Relaxed crystal structures

Nb4SiB (P4/mcc), relaxed in r2SCAN:
{"group": "P4/mcc", "cell": {"a": 5.987, "c": 5.019}, "sites": [["Nb", "8m", 0.1811, 0.3516, 0], ["Si", "2a", 0, 0, 0.25], ["B", "2c", 0.5, 0.5, 0.25]]}
